Relaxed structures from a DFT study of NH2 adsorbed on fluorinated monoclinic HfO2(001), with 7.6 bridging F per nm²

They can include metastable forms and reference structures, such as a clean host or a free molecule. Learned potentials proposed many of the starting structures, and made any amorphous part.

A slab (F16H2Hf32NO56, net moment 1 μB), relaxed in r2SCAN+rVV10 with the first 28 atoms held:
107
Lattice="10.179 0 0 0 10.3684 0 0 0 27" pbc="T T F"
F 4.031 1.17 5
F 9.121 1.17 5
F 4.032 6.354 5
F 9.121 6.354 5
O 4.256 3.743 5.235
O 9.346 3.743 5.235
O 4.256 8.927 5.235
O 9.346 8.927 5.235
F 1.398 0.967 5.609
F 6.487 0.967 5.609
F 1.398 6.151 5.609
F 6.488 6.151 5.609
Hf 3.034 4.912 6.149
Hf 8.123 4.912 6.149
Hf 3.034 10.096 6.149
Hf 8.123 10.096 6.149
Hf 0.001 2.387 6.374
Hf 5.09 2.387 6.374
Hf 0.001 7.572 6.374
Hf 5.09 7.572 6.374
O 1.676 3.53 6.748
O 6.765 3.53 6.748
O 1.676 8.714 6.748
O 6.765 8.714 6.748
O 3.606 1.24 7.465
O 8.695 1.24 7.466
O 3.606 6.424 7.466
O 8.695 6.424 7.465
O 4.035 3.889 7.775
O 9.129 3.889 7.772
O 4.037 9.072 7.769
O 9.127 9.073 7.768
O 0.853 1.598 8.262
O 5.944 1.596 8.26
O 0.854 6.78 8.266
O 5.941 6.782 8.264
Hf 2.456 2.778 8.67
Hf 7.55 2.773 8.664
Hf 2.461 7.959 8.666
Hf 7.55 7.956 8.662
Hf 4.705 0.228 9.11
Hf 9.796 0.227 9.11
Hf 4.707 5.411 9.114
Hf 9.806 5.407 9.119
O 6.363 4.222 9.444
O 1.268 9.401 9.449
O 6.355 9.398 9.448
O 1.275 4.216 9.467
O 3.138 1.328 10.056
O 8.23 1.324 10.051
O 3.139 6.509 10.062
O 8.233 6.508 10.057
O 8.71 3.844 10.346
O 3.613 9.029 10.342
O 8.701 9.03 10.338
O 3.621 3.852 10.361
O 0.4 0.958 10.947
O 5.483 0.952 10.944
O 0.398 6.131 10.964
O 5.485 6.132 10.955
Hf 7.138 4.938 11.283
Hf 2.069 4.953 11.319
Hf 2.053 10.131 11.284
Hf 7.135 10.13 11.277
Hf 4.292 2.403 11.74
Hf 9.4 2.405 11.733
Hf 4.281 7.574 11.739
Hf 9.376 7.581 11.725
O 5.938 3.529 12.101
O 0.839 3.564 12.139
O 0.806 8.757 12.117
O 5.902 8.753 12.128
O 2.71 1.289 12.642
O 7.821 1.28 12.63
O 7.783 6.468 12.642
O 2.703 6.488 12.657
O 8.26 3.937 12.927
O 3.15 9.125 12.917
O 8.243 9.118 12.915
O 3.181 3.945 12.969
O 5.092 1.608 13.636
O 10.166 1.661 13.665
O 5.051 6.853 13.65
O 10.111 6.864 13.658
Hf 6.772 2.74 13.993
Hf 1.682 2.784 14.027
Hf 1.643 7.96 14.001
Hf 6.749 7.963 13.991
Hf 8.82 0.259 14.248
Hf 3.718 0.257 14.251
Hf 8.789 5.448 14.259
Hf 3.716 5.481 14.383
F 5.372 4.106 14.698
F 0.27 4.231 14.761
F 0.291 9.417 14.78
F 5.373 9.386 14.783
O 2.506 1.422 15.184
O 7.595 1.407 15.182
O 2.343 6.59 15.188
O 7.523 6.587 15.193
F 2.71 3.979 15.448
F 7.812 3.982 15.398
F 2.756 9.148 15.389
F 7.836 9.151 15.379
N 4.821 6.054 16.325
H 5.845 6.015 16.404
H 4.4 6.489 17.145

A slab (F16H2Hf32NO56, net moment 1 μB), relaxed in r2SCAN+rVV10 with the first 28 atoms held:
107
Lattice="10.179 0 0 0 10.3684 0 0 0 27" pbc="T T F"
F 4.031 1.17 5
F 9.121 1.17 5
F 4.032 6.354 5
F 9.121 6.354 5
O 4.256 3.743 5.235
O 9.346 3.743 5.235
O 4.256 8.927 5.235
O 9.346 8.927 5.235
F 1.398 0.967 5.609
F 6.487 0.967 5.609
F 1.398 6.151 5.609
F 6.488 6.151 5.609
Hf 3.034 4.912 6.149
Hf 8.123 4.912 6.149
Hf 3.034 10.096 6.149
Hf 8.123 10.096 6.149
Hf 0.001 2.387 6.374
Hf 5.09 2.387 6.374
Hf 0.001 7.572 6.374
Hf 5.09 7.572 6.374
O 1.676 3.53 6.748
O 6.765 3.53 6.748
O 1.676 8.714 6.748
O 6.765 8.714 6.748
O 3.606 1.24 7.465
O 8.695 1.24 7.466
O 3.606 6.424 7.466
O 8.695 6.424 7.465
O 4.04 3.889 7.771
O 9.124 3.889 7.775
O 4.038 9.073 7.768
O 9.126 9.072 7.768
O 0.854 1.597 8.261
O 5.941 1.599 8.262
O 0.851 6.782 8.265
O 5.943 6.781 8.266
Hf 2.461 2.773 8.664
Hf 7.545 2.778 8.67
Hf 2.461 7.956 8.662
Hf 7.551 7.959 8.666
Hf 4.706 0.227 9.11
Hf 9.794 0.228 9.111
Hf 4.717 5.407 9.119
Hf 9.796 5.411 9.114
O 1.274 4.223 9.443
O 1.267 9.4 9.446
O 6.358 9.402 9.448
O 6.365 4.218 9.467
O 3.14 1.324 10.051
O 8.227 1.328 10.056
O 3.143 6.508 10.057
O 8.228 6.509 10.061
O 3.621 3.844 10.347
O 3.612 9.03 10.337
O 8.703 9.029 10.342
O 8.71 3.852 10.361
O 0.392 0.951 10.945
O 5.489 0.957 10.947
O 0.394 6.13 10.956
O 5.486 6.13 10.966
Hf 2.049 4.938 11.283
Hf 7.158 4.953 11.32
Hf 2.046 10.131 11.277
Hf 7.142 10.13 11.283
Hf 4.311 2.405 11.733
Hf 9.382 2.403 11.741
Hf 4.285 7.581 11.726
Hf 9.371 7.574 11.739
O 0.85 3.528 12.101
O 5.929 3.562 12.138
O 0.815 8.75 12.125
O 5.896 8.755 12.116
O 2.731 1.28 12.631
O 7.799 1.288 12.642
O 2.693 6.468 12.643
O 7.791 6.488 12.657
O 3.17 3.938 12.928
O 3.154 9.118 12.915
O 8.239 9.125 12.916
O 8.27 3.945 12.97
O 0.001 1.609 13.637
O 5.076 1.662 13.665
O 5.02 6.866 13.661
O 10.14 6.854 13.652
Hf 1.682 2.74 13.994
Hf 6.771 2.783 14.027
Hf 1.659 7.963 13.991
Hf 6.733 7.96 14
Hf 3.73 0.259 14.249
Hf 8.807 0.257 14.251
Hf 3.698 5.448 14.261
Hf 8.805 5.481 14.384
F 0.285 4.109 14.696
F 5.361 4.232 14.759
F 0.284 9.388 14.78
F 5.381 9.418 14.778
O 2.504 1.406 15.183
O 7.595 1.423 15.185
O 2.43 6.585 15.193
O 7.433 6.59 15.188
F 2.726 3.981 15.399
F 7.801 3.978 15.449
F 2.748 9.149 15.379
F 7.847 9.147 15.388
N 9.911 6.035 16.331
H 0.758 6.027 16.387
H 9.495 6.428 17.173

A slab (F16H2Hf32NO56, net moment 1 μB), relaxed in r2SCAN+rVV10 with the first 28 atoms held:
107
Lattice="10.179 0 0 0 10.3684 0 0 0 27" pbc="T T F"
F 4.031 1.17 5
F 9.121 1.17 5
F 4.032 6.354 5
F 9.121 6.354 5
O 4.256 3.743 5.235
O 9.346 3.743 5.235
O 4.256 8.927 5.235
O 9.346 8.927 5.235
F 1.398 0.967 5.609
F 6.487 0.967 5.609
F 1.398 6.151 5.609
F 6.488 6.151 5.609
Hf 3.034 4.912 6.149
Hf 8.123 4.912 6.149
Hf 3.034 10.096 6.149
Hf 8.123 10.096 6.149
Hf 0.001 2.387 6.374
Hf 5.09 2.387 6.374
Hf 0.001 7.572 6.374
Hf 5.09 7.572 6.374
O 1.676 3.53 6.748
O 6.765 3.53 6.748
O 1.676 8.714 6.748
O 6.765 8.714 6.748
O 3.606 1.24 7.465
O 8.695 1.24 7.466
O 3.606 6.424 7.466
O 8.695 6.424 7.465
O 4.038 3.889 7.768
O 9.126 3.888 7.769
O 4.039 9.073 7.771
O 9.124 9.073 7.775
O 0.852 1.597 8.264
O 5.943 1.596 8.266
O 0.854 6.781 8.261
O 5.942 6.783 8.262
Hf 2.461 2.772 8.662
Hf 7.55 2.775 8.666
Hf 2.461 7.957 8.664
Hf 7.545 7.962 8.67
Hf 4.717 0.222 9.119
Hf 9.796 0.227 9.114
Hf 4.706 5.411 9.11
Hf 9.794 5.412 9.11
O 1.266 4.215 9.447
O 6.357 4.218 9.448
O 1.273 9.406 9.444
O 6.365 9.401 9.467
O 3.143 1.324 10.057
O 8.228 1.325 10.062
O 3.139 6.508 10.052
O 8.227 6.512 10.056
O 3.611 3.846 10.338
O 8.703 3.845 10.342
O 3.621 9.028 10.346
O 8.71 9.036 10.361
O 0.392 6.136 10.944
O 5.489 6.142 10.947
O 0.395 0.948 10.955
O 5.486 0.946 10.965
Hf 2.045 4.947 11.277
Hf 7.142 4.946 11.284
Hf 2.048 10.122 11.283
Hf 7.158 10.138 11.32
Hf 4.285 2.397 11.726
Hf 9.37 2.39 11.739
Hf 4.31 7.589 11.733
Hf 9.382 7.587 11.741
O 0.813 3.568 12.127
O 5.895 3.572 12.116
O 0.848 8.715 12.103
O 5.928 8.747 12.138
O 2.693 1.283 12.642
O 2.731 6.464 12.631
O 7.799 6.473 12.642
O 7.791 1.305 12.657
O 3.153 3.934 12.915
O 8.239 3.941 12.917
O 3.169 9.121 12.928
O 8.269 9.13 12.97
O 0.002 6.792 13.637
O 5.02 1.681 13.66
O 10.14 1.668 13.652
O 5.075 6.845 13.665
Hf 1.658 2.779 13.992
Hf 6.732 2.776 14
Hf 1.681 7.925 13.994
Hf 6.77 7.968 14.027
Hf 3.729 5.443 14.249
Hf 3.698 0.264 14.26
Hf 8.806 5.441 14.252
Hf 8.805 0.296 14.384
F 0.283 9.291 14.7
F 0.282 4.202 14.782
F 5.38 4.233 14.778
F 5.359 9.416 14.761
O 2.431 1.402 15.192
O 7.432 1.406 15.188
O 2.504 6.592 15.184
O 7.594 6.607 15.185
F 2.746 3.966 15.38
F 7.845 3.964 15.388
F 2.724 9.167 15.399
F 7.798 9.163 15.449
N 9.906 0.848 16.334
H 0.753 0.84 16.396
H 9.484 1.229 17.179

A slab (F16H2Hf32NO56, net moment 1 μB), relaxed in r2SCAN+rVV10 with the first 28 atoms held:
107
Lattice="10.179 0 0 0 10.3684 0 0 0 27" pbc="T T F"
F 4.031 1.17 5
F 9.121 1.17 5
F 4.032 6.354 5
F 9.121 6.354 5
O 4.256 3.743 5.235
O 9.346 3.743 5.235
O 4.256 8.927 5.235
O 9.346 8.927 5.235
F 1.398 0.967 5.609
F 6.487 0.967 5.609
F 1.398 6.151 5.609
F 6.488 6.151 5.609
Hf 3.034 4.912 6.149
Hf 8.123 4.912 6.149
Hf 3.034 10.096 6.149
Hf 8.123 10.096 6.149
Hf 0.001 2.387 6.374
Hf 5.09 2.387 6.374
Hf 0.001 7.572 6.374
Hf 5.09 7.572 6.374
O 1.676 3.53 6.748
O 6.765 3.53 6.748
O 1.676 8.714 6.748
O 6.765 8.714 6.748
O 3.606 1.24 7.465
O 8.695 1.24 7.466
O 3.606 6.424 7.466
O 8.695 6.424 7.465
O 4.035 3.889 7.775
O 9.129 3.889 7.771
O 4.037 9.072 7.769
O 9.127 9.073 7.768
O 0.852 1.599 8.262
O 5.943 1.597 8.261
O 0.854 6.781 8.266
O 5.941 6.782 8.264
Hf 2.456 2.778 8.67
Hf 7.55 2.773 8.664
Hf 2.461 7.959 8.666
Hf 7.55 7.956 8.662
Hf 4.705 0.228 9.111
Hf 9.795 0.227 9.11
Hf 4.707 5.411 9.114
Hf 9.806 5.406 9.119
O 6.363 4.222 9.444
O 1.268 9.402 9.448
O 6.356 9.399 9.447
O 1.275 4.217 9.467
O 3.137 1.328 10.056
O 8.229 1.324 10.052
O 3.139 6.509 10.062
O 8.232 6.508 10.057
O 8.711 3.844 10.347
O 3.613 9.029 10.342
O 8.701 9.03 10.338
O 3.62 3.852 10.361
O 0.4 0.958 10.947
O 5.482 0.952 10.944
O 0.396 6.13 10.965
O 5.484 6.131 10.956
Hf 7.138 4.938 11.283
Hf 2.068 4.953 11.32
Hf 2.052 10.13 11.283
Hf 7.135 10.13 11.277
Hf 4.292 2.403 11.741
Hf 9.4 2.405 11.733
Hf 4.281 7.574 11.739
Hf 9.375 7.581 11.726
O 5.938 3.529 12.102
O 0.838 3.563 12.138
O 0.805 8.756 12.116
O 5.903 8.751 12.126
O 2.71 1.289 12.642
O 7.821 1.28 12.631
O 7.782 6.467 12.643
O 2.701 6.489 12.657
O 8.259 3.937 12.928
O 3.149 9.125 12.917
O 8.243 9.118 12.915
O 3.18 3.945 12.97
O 5.091 1.608 13.637
O 10.165 1.661 13.665
O 5.05 6.853 13.652
O 10.11 6.864 13.66
Hf 6.771 2.74 13.994
Hf 1.681 2.783 14.027
Hf 1.643 7.96 14
Hf 6.748 7.963 13.992
Hf 8.819 0.259 14.249
Hf 3.717 0.256 14.251
Hf 8.788 5.448 14.26
Hf 3.716 5.48 14.384
F 5.373 4.107 14.698
F 0.27 4.231 14.761
F 0.29 9.417 14.779
F 5.373 9.387 14.781
O 2.505 1.423 15.185
O 7.594 1.407 15.184
O 2.343 6.59 15.188
O 7.521 6.586 15.193
F 2.709 3.978 15.449
F 7.813 3.982 15.399
F 2.756 9.148 15.388
F 7.836 9.15 15.38
N 4.819 6.027 16.334
H 5.844 6.019 16.393
H 4.4 6.404 17.183
